Relaxed structures from a DFT study of these cases:
- W on Ga's site with added H near the interface of amorphous Al2O3 on amorphous InGaZnO4
- W on Ga's site near the interface of amorphous Al2O3 on amorphous InGaZnO4

They can include metastable forms and reference structures, such as a clean host or a free molecule. Learned potentials proposed many of the starting structures, and made any amorphous part.

A periodic cell (Al52Ga19In20O158WZn20, net moment 1 μB), relaxed in r2SCAN:
270
Lattice="11 0 0 0 11 0 0 0 25.6374" pbc="T T T"
O 7.583 9.495 0.181
O 0.28 9.92 0.206
Ga 8.288 3.767 0.304
In 2.562 3.943 0.495
O 5.693 7.183 0.614
Zn 7.006 0.273 0.708
Zn 3.561 0.534 0.673
In 9.413 9.092 1.028
Ga 5.683 5.298 1.058
O 8.972 5.332 1.083
In 3.569 7.517 1.06
O 1.386 7.727 1.112
O 5.84 3.228 1.151
In 10.954 6.146 1.182
O 3.83 5.389 1.286
O 3.088 2.194 1.632
O 9.064 2.655 1.578
Zn 10.963 2.885 1.625
O 3.331 9.811 1.575
O 0.399 0.966 1.721
Zn 1.454 9.649 1.827
O 0.939 4.441 2.152
O 5.808 0.286 2.327
O 8.757 10.64 2.387
Ga 5.759 2.118 2.549
O 9.621 7.557 2.504
O 6.384 5.538 2.83
Zn 8.443 5.816 2.952
Ga 10.335 0.306 3.058
O 4.287 7.689 3.056
Ga 2.819 2.011 3.425
Zn 8.829 2.873 3.483
O 0.361 9.729 3.46
In 4.245 9.869 3.479
O 1.003 6.694 3.637
O 7.128 2.104 3.796
O 4.568 2.685 3.878
Zn 4.966 4.7 3.944
Ga 10.707 7.978 3.949
Ga 1.28 4.857 3.954
In 7.349 10.915 4.088
O 2.886 0.356 4.169
O 9.412 4.531 4.212
Zn 2.834 7.097 4.192
In 6.039 7.311 4.247
O 1.621 2.995 4.369
O 6.006 9.375 4.439
O 10.08 1.474 4.454
O 3.174 5.181 4.528
O 7.945 6.838 4.932
Zn 1.547 10.179 5.011
O 2.892 8.809 5.059
O 8.762 10.043 5.399
Ga 5.727 2.423 5.457
O 6.176 4.231 5.495
Zn 0.088 2.948 5.643
O 10.656 8.119 5.752
O 6.578 0.887 5.906
O 0.821 4.907 5.877
In 8.355 4.94 5.946
O 5.049 6.806 6.068
In 2.758 4.021 6.316
In 9.732 0.537 6.439
In 8.644 8.207 6.503
O 4.142 2.346 6.578
Zn 0.275 6.529 6.742
O 0.813 10.753 6.727
In 3.823 8.267 6.844
Zn 2.692 0.901 7.012
O 9.697 2.642 7.019
O 1.488 2.529 7.175
Zn 5.726 5.364 7.209
O 4.12 10.381 7.245
O 9.391 6.292 7.376
O 1.701 7.666 7.619
In 6.336 10.793 7.612
O 7.004 8.782 7.687
O 7.429 4.403 7.77
Ga 0.789 9.291 7.885
O 4.004 4.512 8.002
O 8.411 0.399 8.109
In 8.06 2.529 8.521
Ga 4.381 2.583 8.514
O 6.051 1.81 8.662
O 10.117 9.045 8.669
In 0.206 3.05 8.77
O 4.115 8.265 8.942
Zn 8.532 5.494 9.012
O 3.269 1.121 9.063
Ga 3.838 10.19 9.138
O 5.936 6.048 9.247
O 1.934 9.757 9.375
In 6.266 8.104 9.507
O 10.894 1.171 9.646
Zn 2.238 7.659 9.591
O 9.412 3.793 9.683
Ga 4.43 5.166 9.727
O 5.626 10.309 9.804
In 9.336 10.865 9.946
O 1.652 3.965 10.008
Zn 1.614 0.541 10.091
Ga 10.025 7.898 10.17
O 4.452 3.4 10.322
O 8.379 7.019 10.261
O 0.576 6.959 10.467
Zn 6.108 1.139 10.556
O 8.038 1.446 10.594
O 3.378 6.377 10.732
Ga 2.83 3.047 11.189
O 9.811 9.361 11.348
In 1.009 5.258 11.622
O 2.177 1.422 11.697
In 9.175 2.772 11.721
O 3.448 9.25 11.912
Zn 7.806 6.291 12.031
W 4.408 7.321 12.03
O 5.222 1.19 12.264
O 10.946 3.578 12.328
O 5.628 6.006 12.349
O 5.897 8.508 12.256
O 8.173 4.497 12.447
O 2.781 4.307 12.525
Zn 5.014 10.325 12.501
O 10.11 1.014 12.822
Ga 0.923 1.304 13.028
Ga 9.832 9.015 13.151
O 8.38 7.763 13.305
Ga 2.236 9.175 13.314
Zn 4.292 4.677 13.538
O 3.252 7.317 13.459
O 0.563 8.292 13.473
Ga 5.967 1.959 13.719
O 0.436 5.627 13.658
O 7.801 2.151 13.802
O 1.571 10.802 13.919
O 5.875 3.773 14.04
Ga 6.819 8.465 13.971
Al 0.041 3.975 14.121
Al 7.755 4.028 14.087
O 6.329 10.223 14.168
O 1 2.506 14.373
Al 0.603 6.986 14.686
O 9.51 9.927 14.695
In 9.332 1.051 14.833
O 9.425 3.768 14.903
O 7.472 5.572 15.055
O 3.135 9.206 15.059
O 4.139 5.704 15.345
O 5.724 7.607 15.299
O 5.337 1.44 15.428
Al 3.661 7.51 15.399
O 1.992 6.765 15.696
O 10.231 7.247 15.735
Al 2.001 10.451 15.654
O 3.102 3.415 15.822
Al 5.84 5.7 15.848
Al 6.222 10.946 15.768
Al 1.428 2.522 16.106
O 0.688 4.276 16.083
Al 2.455 5.051 16.098
Al 8.651 6.488 16.072
Al 9.851 8.99 16.199
O 7.866 0.311 16.296
O 2.292 1.012 16.324
O 8.155 8.244 16.334
Al 4.615 2.762 16.435
O 0.533 9.67 16.364
O 10.559 1.873 16.528
Al 9.806 3.561 16.709
O 5.752 4.11 16.788
O 5.536 9.741 16.842
Al 6.514 8.207 16.984
O 8.928 5.143 17.22
O 8.074 2.816 17.287
O 3.938 7.667 17.317
O 6.654 6.38 17.403
Al 7.277 4.335 17.653
O 2.761 10.169 17.691
Al 7.907 1.167 17.834
O 2.527 5.224 17.863
Al 4.204 9.307 17.894
O 4.307 1.958 17.957
O 1.565 2.596 18.069
Al 1.026 9.601 18.07
Al 2.657 1.067 18.162
Al 2.727 6.877 18.379
O 10.335 3.52 18.516
O 10.156 9.105 18.453
Al 10.899 1.792 18.637
O 1.372 7.965 18.568
O 6.481 0.529 18.66
Al 1.16 4.312 18.653
O 6.76 8.493 18.745
O 0.886 0.211 18.82
O 9.336 0.825 18.792
O 0.125 5.76 18.869
Al 9.468 5.055 19.221
Al 7.213 6.778 19.185
O 8.953 6.849 19.335
Al 10.699 7.442 19.259
O 7.479 4.753 19.359
Al 5.122 1.512 19.496
Al 9.482 10.291 19.643
O 4.561 9.335 19.657
Al 6.386 9.964 19.822
O 3.347 0.878 19.898
O 3.46 6.744 19.974
O 0.46 1.919 20.441
O 1.872 4.259 20.353
O 5.946 6.384 20.366
O 6.004 2.799 20.456
O 8.006 10.174 20.517
Al 0.985 0.203 20.713
Al 6.153 4.617 20.805
Al 4.856 7.759 20.779
O 2.069 9.757 20.831
O 5.574 0.348 20.891
O 9.786 4.714 20.942
O 0.119 7.481 20.983
Al 3.759 10.458 20.973
Al 2.952 5.474 21.083
O 10.468 10.341 21.056
Al 1.294 3.005 21.482
O 6.219 8.777 21.465
O 4.378 4.557 21.628
Al 6.61 1.656 21.83
Al 0.065 5.791 21.82
Al 1.666 8.184 21.773
O 3.618 8.284 22.009
O 8.274 2.344 22.242
O 1.832 6.298 22.167
Al 7.601 9.62 22.152
O 7.194 4.858 22.3
Al 8.878 4.205 22.392
O 1.006 0.47 22.52
O 2.692 2.457 22.489
O 0.448 3.994 22.64
O 3.871 10.942 22.766
Al 4.142 3.363 22.918
Al 10.614 10.244 22.864
O 6.99 0.105 23.007
O 9.074 9.082 22.984
O 5.612 2.399 23.12
O 9.781 5.95 23.076
Al 2.47 0.862 23.308
O 0.772 8.864 23.26
O 5.025 6.447 23.531
Al 4.148 7.917 23.634
Al 6.576 5.769 23.701
Al 9.277 7.467 23.763
Al 5.354 10.837 23.755
Al 8.717 1.739 23.869
O 10.004 0.54 24.165
O 9.316 3.555 24.19
O 7.574 7.178 24.174
O 5.36 9.127 24.241
Al 0.1 3.951 24.336
O 4.053 3.476 24.677
O 2.825 8.045 24.747
O 2.151 0.545 24.963
Al 5.71 2.64 25.017
Al 1.042 8.394 25.002
O 6.69 4.617 25.079
O 5.201 0.819 25.229
O 7.504 1.961 25.162
O 0.992 5.167 25.209
O 10.272 7.664 25.213
Al 6.562 8.236 25.195
O 0.583 2.582 25.328
Al 0.445 0.75 25.495

A periodic cell (Al52Ga19In20O158WZn20, charge +2, net moment 1 μB), relaxed in r2SCAN:
270
Lattice="11 0 0 0 11 0 0 0 25.6374" pbc="T T T"
O 7.574 9.496 0.202
O 0.265 9.919 0.215
Ga 8.286 3.764 0.303
In 2.567 3.95 0.502
O 5.673 7.185 0.599
Zn 6.979 0.272 0.696
Zn 3.546 0.539 0.671
In 9.407 9.094 1.034
Ga 5.684 5.309 1.054
O 8.97 5.332 1.081
In 3.563 7.522 1.073
O 1.383 7.73 1.121
O 5.847 3.24 1.157
In 10.951 6.145 1.165
O 3.832 5.39 1.32
O 3.089 2.195 1.644
O 9.071 2.658 1.583
Zn 10.971 2.89 1.622
O 3.325 9.832 1.609
O 0.406 0.969 1.727
Zn 1.448 9.659 1.82
O 0.936 4.453 2.16
O 5.815 0.29 2.349
O 8.765 10.635 2.411
Ga 5.762 2.124 2.546
O 9.626 7.556 2.511
O 6.396 5.571 2.83
Zn 8.449 5.823 2.938
Ga 10.339 0.318 3.06
O 4.306 7.713 3.066
Ga 2.83 2.019 3.435
Zn 8.832 2.893 3.476
O 0.368 9.742 3.465
In 4.25 9.892 3.501
O 1.024 6.712 3.652
O 7.133 2.122 3.797
O 4.579 2.706 3.877
Zn 4.974 4.717 3.914
Ga 1.306 4.88 3.949
Ga 10.722 7.989 3.939
In 7.354 10.927 4.083
O 2.906 0.389 4.243
O 9.415 4.546 4.22
Zn 2.849 7.12 4.191
In 6.049 7.334 4.251
O 1.647 3.023 4.381
O 10.097 1.495 4.458
O 3.199 5.209 4.538
O 6.007 9.397 4.478
O 7.952 6.871 4.946
Zn 1.544 10.175 5.008
O 2.9 8.819 5.076
Ga 5.756 2.455 5.437
O 8.765 10.073 5.415
O 6.196 4.264 5.481
Zn 0.101 2.982 5.63
O 10.681 8.15 5.746
O 6.614 0.929 5.91
O 0.843 4.935 5.883
In 8.368 4.979 5.94
O 5.081 6.843 6.097
In 2.777 4.043 6.305
In 9.746 0.572 6.427
In 8.674 8.232 6.492
O 4.168 2.381 6.568
Zn 0.302 6.564 6.727
O 0.824 10.784 6.724
Zn 2.726 0.93 6.937
In 3.839 8.286 6.857
O 9.72 2.679 7.018
O 1.514 2.556 7.176
Zn 5.746 5.377 7.19
O 4.134 10.396 7.204
O 9.418 6.325 7.375
O 1.726 7.705 7.631
In 6.376 10.822 7.59
O 7.062 8.814 7.699
O 7.444 4.454 7.764
Ga 0.82 9.335 7.886
O 4.035 4.547 8
O 8.444 0.441 8.104
Ga 4.395 2.61 8.496
In 8.079 2.571 8.507
O 6.079 1.885 8.65
In 0.215 3.088 8.749
O 10.152 9.088 8.671
O 3.293 1.146 9.034
Zn 8.544 5.538 9.008
O 4.148 8.306 8.981
Ga 3.87 10.243 9.085
O 5.979 6.091 9.318
O 1.97 9.795 9.382
In 6.315 8.15 9.5
Zn 2.257 7.707 9.596
O 10.923 1.219 9.65
O 9.421 3.83 9.678
Ga 4.485 5.17 9.72
O 5.676 10.385 9.681
In 9.375 10.909 9.933
O 1.627 4.029 10.008
Zn 1.65 0.594 10.067
Ga 10.059 7.94 10.163
O 4.44 3.417 10.325
O 8.415 7.068 10.256
Zn 6.115 1.171 10.522
O 0.608 7.005 10.49
O 8.053 1.462 10.581
O 3.443 6.415 10.742
Ga 2.802 3.108 11.174
O 9.872 9.41 11.337
In 0.937 5.279 11.637
O 5.832 8.491 11.647
O 2.18 1.47 11.693
In 9.157 2.795 11.712
Zn 7.835 6.331 12.027
W 4.438 7.288 12.048
O 3.481 9.159 12.029
O 5.265 1.095 12.245
O 10.922 3.583 12.34
O 8.155 4.522 12.437
O 5.707 6.116 12.411
O 2.745 4.371 12.509
Zn 5.175 10.214 12.476
O 10.104 1.012 12.833
Ga 0.915 1.337 13.016
Ga 9.871 9.068 13.133
O 8.39 7.824 13.233
Ga 2.206 9.229 13.34
O 3.488 7.136 13.544
O 0.582 8.293 13.506
Ga 5.932 1.983 13.669
O 0.346 5.655 13.681
O 7.764 2.169 13.773
Zn 3.994 4.431 13.871
O 1.571 10.842 13.93
O 5.802 3.794 14.011
Al 0.012 3.985 14.137
Al 7.731 4.038 14.071
O 6.323 10.077 14.159
O 1.016 2.539 14.358
Ga 7.148 8.459 14.388
Al 0.544 6.991 14.743
O 9.466 9.906 14.707
In 9.3 1.066 14.822
O 9.401 3.727 14.91
O 7.48 5.581 15.04
O 3.104 9.164 15.031
O 5.705 7.562 15.336
O 5.306 1.414 15.372
Al 3.674 7.489 15.437
O 4.119 5.685 15.488
O 3.126 3.433 15.749
O 1.974 6.759 15.693
Al 2.024 10.458 15.671
Al 6.175 10.919 15.731
Al 5.848 5.667 15.844
O 10.165 7.259 15.815
Al 1.401 2.508 16.096
O 0.686 4.269 16.087
Al 2.42 5.058 16.155
Al 8.593 6.451 16.169
O 8.026 8.28 16.196
O 7.821 0.29 16.259
O 2.323 1.033 16.307
Al 9.851 9.019 16.257
O 0.539 9.676 16.337
Al 4.62 2.734 16.424
O 10.564 1.85 16.504
Al 9.788 3.516 16.72
O 5.779 4.072 16.774
O 5.495 9.734 16.833
Al 6.409 8.167 17.028
O 8.919 5.078 17.236
O 8.073 2.759 17.294
O 6.728 6.361 17.385
O 3.95 7.669 17.355
O 2.745 10.164 17.641
Al 7.276 4.263 17.687
Al 7.884 1.111 17.824
O 4.311 1.954 17.948
O 2.521 5.213 17.902
Al 4.183 9.322 17.924
Al 1.023 9.594 18.047
O 1.564 2.589 18.053
Al 2.658 1.072 18.159
Al 2.727 6.87 18.416
O 10.107 9.091 18.358
O 10.328 3.485 18.523
O 1.357 7.959 18.549
Al 10.891 1.765 18.647
O 6.462 0.492 18.657
Al 1.152 4.287 18.683
O 6.755 8.47 18.744
O 0.883 0.193 18.805
O 9.331 0.783 18.76
O 0.116 5.732 18.851
Al 9.465 5.027 19.225
Al 7.214 6.752 19.205
Al 10.701 7.411 19.24
O 8.955 6.837 19.289
O 7.475 4.737 19.372
Al 5.118 1.492 19.501
Al 9.467 10.258 19.627
O 4.553 9.32 19.668
Al 6.374 9.943 19.841
O 3.352 0.852 19.878
O 3.442 6.738 20.009
O 0.46 1.898 20.431
O 1.857 4.243 20.373
O 5.929 6.364 20.359
O 5.998 2.784 20.452
O 8.001 10.151 20.514
Al 0.978 0.179 20.706
Al 6.134 4.599 20.824
Al 4.849 7.738 20.812
O 2.064 9.743 20.816
O 5.57 0.334 20.898
O 9.777 4.715 20.944
O 0.118 7.465 20.961
O 10.467 10.303 21.029
Al 3.752 10.44 20.988
Al 2.938 5.457 21.112
Al 1.274 2.983 21.497
O 6.22 8.76 21.463
O 4.367 4.537 21.638
Al 6.608 1.648 21.836
Al 0.056 5.785 21.829
Al 1.659 8.176 21.775
O 3.609 8.303 22.019
O 8.269 2.343 22.245
O 1.817 6.294 22.184
Al 7.595 9.613 22.16
O 7.186 4.855 22.304
Al 8.872 4.203 22.401
O 0.991 0.456 22.508
O 2.674 2.445 22.5
O 0.424 3.981 22.642
O 3.86 10.943 22.771
Al 4.129 3.344 22.929
Al 10.602 10.232 22.856
O 6.988 0.101 23.01
O 9.071 9.077 22.984
O 5.601 2.383 23.125
O 9.771 5.949 23.079
Al 2.45 0.846 23.31
O 0.763 8.856 23.259
O 5.022 6.465 23.494
Al 4.143 7.932 23.644
Al 6.567 5.777 23.699
Al 9.271 7.463 23.77
Al 5.347 10.851 23.758
Al 8.712 1.735 23.872
O 10 0.535 24.162
O 9.309 3.553 24.2
O 7.567 7.183 24.179
O 5.359 9.14 24.243
Al 0.095 3.943 24.342
O 4.052 3.478 24.686
O 2.823 8.057 24.762
O 2.136 0.529 24.965
Al 5.71 2.649 25.021
Al 1.037 8.396 25.004
O 6.68 4.623 25.078
O 5.197 0.823 25.243
O 7.499 1.963 25.169
O 0.995 5.16 25.209
O 10.268 7.663 25.22
Al 6.557 8.243 25.196
O 0.581 2.577 25.333
Al 0.432 0.747 25.496

A periodic cell (Al52Ga19In20O158WZn20, charge +2, net moment 1 μB), relaxed in r2SCAN:
270
Lattice="11 0 0 0 11 0 0 0 25.6374" pbc="T T T"
O 7.591 9.482 0.232
Ga 8.302 3.747 0.325
O 0.286 9.922 0.251
In 2.583 3.94 0.503
Zn 6.965 0.259 0.65
Zn 3.567 0.533 0.661
O 5.727 7.176 0.658
In 3.589 7.497 1.044
Ga 5.707 5.293 1.078
O 9 5.305 1.125
O 1.403 7.719 1.139
In 9.426 9.076 1.061
O 5.878 3.219 1.185
In 10.974 6.137 1.176
O 3.854 5.374 1.329
O 3.117 2.191 1.633
O 9.077 2.633 1.613
Zn 10.975 2.886 1.636
O 3.371 9.799 1.558
O 0.441 0.973 1.758
Zn 1.498 9.646 1.828
O 0.95 4.436 2.183
O 5.859 0.259 2.336
O 8.831 10.586 2.473
Ga 5.815 2.086 2.566
O 9.671 7.531 2.554
O 6.421 5.514 2.874
Zn 8.504 5.777 2.981
O 4.335 7.679 3.039
Ga 10.402 0.289 3.092
Ga 2.853 1.98 3.414
In 4.327 9.852 3.429
Zn 8.848 2.827 3.506
O 0.434 9.714 3.491
O 1.073 6.666 3.699
O 7.158 2.049 3.851
O 4.605 2.638 3.893
Zn 5.002 4.645 3.955
Ga 1.36 4.823 3.964
Ga 10.797 7.967 3.962
O 2.962 0.32 4.134
In 7.42 10.871 4.114
Zn 2.913 7.061 4.171
In 6.095 7.289 4.202
O 9.404 4.474 4.281
O 1.668 2.952 4.388
O 6.071 9.337 4.422
O 10.127 1.433 4.511
O 3.221 5.129 4.556
O 7.974 6.818 4.979
Zn 1.649 10.173 4.995
O 2.961 8.786 5.051
Ga 5.713 2.32 5.476
O 6.172 4.137 5.543
O 8.831 10.024 5.469
Zn 0.091 2.936 5.633
O 10.754 8.099 5.782
O 6.563 0.785 5.924
O 0.873 4.848 5.892
In 8.325 4.927 5.97
O 5.047 6.745 5.985
In 2.791 3.917 6.328
In 9.821 0.494 6.504
In 8.74 8.181 6.532
O 4.128 2.178 6.599
Zn 0.345 6.477 6.697
O 0.929 10.697 6.738
In 3.862 8.158 6.8
O 9.735 2.578 7.051
Zn 2.661 0.843 7.157
O 1.484 2.465 7.183
Zn 5.65 5.252 7.165
O 9.472 6.25 7.369
O 4.214 10.068 7.474
O 1.87 7.61 7.628
O 7.073 8.728 7.667
In 6.408 10.737 7.655
O 7.471 4.388 7.804
Ga 0.871 9.223 7.872
O 3.993 4.388 8.021
O 8.47 0.36 8.152
In 8.081 2.506 8.51
Ga 4.419 2.568 8.53
O 6.091 1.794 8.637
O 10.163 8.968 8.554
In 0.238 2.953 8.793
O 5.713 6.181 8.876
Zn 8.655 5.439 8.986
O 3.361 0.998 9.117
Ga 3.961 10.111 9.348
O 1.986 9.624 9.381
O 0.003 0.997 9.497
In 6.406 8.038 9.493
Zn 2.12 7.536 9.635
O 9.462 3.753 9.673
O 5.863 10.312 9.759
Ga 4.559 5.197 9.917
O 4.27 8.294 9.866
O 1.679 3.794 10.01
In 9.351 10.939 10.025
Zn 1.672 0.394 10.149
O 8.274 7.03 10.147
Ga 9.955 7.878 10.067
O 4.531 3.349 10.324
O 0.394 6.825 10.358
Zn 6.125 1.155 10.564
O 8.051 1.505 10.586
O 3.092 6.195 10.673
Ga 2.916 2.949 11.18
O 9.727 9.325 11.254
In 1.113 5.197 11.545
O 5.505 6.138 11.497
O 2.165 1.357 11.707
In 9.111 2.856 11.757
W 4.203 7.518 11.795
Zn 7.549 6.326 11.936
O 3.304 9.469 11.99
O 5.21 1.248 12.248
O 5.775 8.601 12.197
O 10.917 3.598 12.299
O 8.106 4.596 12.399
O 2.784 4.17 12.525
O 10.064 1.045 12.735
Zn 4.927 10.412 12.653
Ga 0.865 1.395 13.004
Ga 9.733 8.975 13.068
O 8.246 7.794 13.182
Ga 2.08 9.365 13.322
O 3.491 7.227 13.401
O 0.52 8.324 13.362
O 0.523 5.653 13.56
Ga 5.947 2.071 13.687
O 7.789 2.252 13.763
Zn 4.01 4.497 13.842
O 5.825 3.893 13.945
Ga 6.697 8.503 13.887
O 1.409 10.909 14.012
Al 0.026 4.049 14.084
Al 7.723 4.138 14.059
O 6.283 10.273 14.169
O 0.988 2.589 14.34
Al 0.592 7.014 14.586
O 9.451 9.949 14.571
In 9.305 1.082 14.785
O 9.403 3.893 14.857
O 7.423 5.657 15.024
O 3.03 9.227 14.982
O 5.69 7.672 15.278
O 5.335 1.523 15.397
O 4.107 5.759 15.412
Al 3.64 7.557 15.366
O 1.96 6.817 15.621
O 10.178 7.28 15.574
Al 1.955 10.493 15.723
Al 6.199 0.012 15.765
O 3.104 3.494 15.751
Al 5.816 5.77 15.866
Al 8.626 6.527 16.048
Al 1.374 2.566 16.08
O 0.666 4.334 16.056
Al 2.391 5.121 16.117
Al 9.81 9.019 16.052
O 7.861 0.348 16.263
O 2.285 1.085 16.313
O 8.16 8.289 16.338
O 10.523 1.929 16.439
Al 4.597 2.814 16.441
O 0.439 9.714 16.378
Al 9.779 3.613 16.678
O 5.751 4.154 16.762
O 5.499 9.799 16.827
Al 6.508 8.278 16.976
O 8.902 5.191 17.194
O 8.064 2.849 17.25
O 3.897 7.721 17.291
O 6.631 6.448 17.393
Al 7.27 4.361 17.647
O 2.7 10.189 17.613
Al 7.911 1.202 17.814
O 2.487 5.276 17.865
Al 4.163 9.355 17.882
O 4.282 2.015 17.952
O 1.53 2.65 18.047
Al 0.948 9.624 18.095
Al 2.623 1.12 18.159
Al 2.719 6.925 18.389
O 10.306 3.557 18.498
O 6.474 0.58 18.639
O 1.359 7.996 18.574
O 10.171 9.141 18.579
Al 10.887 1.843 18.682
Al 1.135 4.358 18.677
O 6.75 8.551 18.737
O 0.891 0.262 18.823
O 9.336 0.864 18.784
O 0.099 5.796 18.892
Al 9.445 5.09 19.242
Al 7.199 6.83 19.178
O 7.468 4.781 19.347
Al 10.68 7.482 19.304
O 8.933 6.878 19.355
Al 5.116 1.558 19.489
O 4.535 9.375 19.642
Al 9.466 10.345 19.682
Al 6.372 10.011 19.819
O 3.337 0.908 19.876
O 3.461 6.77 19.972
O 1.874 4.286 20.36
O 5.946 6.421 20.369
O 0.462 1.96 20.453
O 6 2.834 20.462
O 7.982 10.235 20.532
Al 0.977 0.236 20.732
Al 6.154 4.653 20.811
Al 4.846 7.794 20.77
O 2.062 9.79 20.849
O 5.559 0.387 20.881
O 9.784 4.733 20.955
O 0.112 7.504 21.022
Al 3.752 10.502 20.964
Al 2.956 5.505 21.092
O 10.448 10.408 21.094
Al 1.308 3.033 21.5
O 6.2 8.818 21.46
O 4.383 4.596 21.645
Al 6.61 1.684 21.832
Al 0.066 5.809 21.839
Al 1.665 8.207 21.794
O 3.615 8.286 22.02
O 1.833 6.316 22.182
Al 7.595 9.642 22.155
O 8.28 2.362 22.257
O 7.197 4.878 22.312
Al 8.882 4.22 22.406
O 1.005 0.511 22.538
O 2.706 2.484 22.506
O 0.448 4.007 22.656
O 3.87 10.959 22.767
Al 4.156 3.395 22.931
Al 10.612 10.271 22.886
O 6.983 0.123 23.014
O 9.066 9.098 22.996
O 5.624 2.428 23.133
O 9.787 5.957 23.104
Al 2.475 0.884 23.318
O 0.772 8.893 23.287
O 5.032 6.454 23.599
Al 4.152 7.924 23.64
Al 6.587 5.774 23.724
Al 5.352 10.839 23.749
Al 9.283 7.482 23.772
Al 8.725 1.745 23.877
O 10.01 0.546 24.199
O 9.324 3.558 24.22
O 7.587 7.181 24.199
Al 0.109 3.951 24.35
O 5.366 9.135 24.263
O 4.073 3.49 24.698
O 2.827 8.048 24.76
O 2.153 0.543 24.972
Al 5.727 2.656 25.024
Al 1.048 8.405 25.018
O 6.705 4.614 25.107
O 5.211 0.825 25.231
O 7.516 1.962 25.18
O 1.014 5.16 25.229
O 10.278 7.668 25.237
Al 6.569 8.231 25.212
O 0.593 2.585 25.355
Al 0.453 0.751 25.514
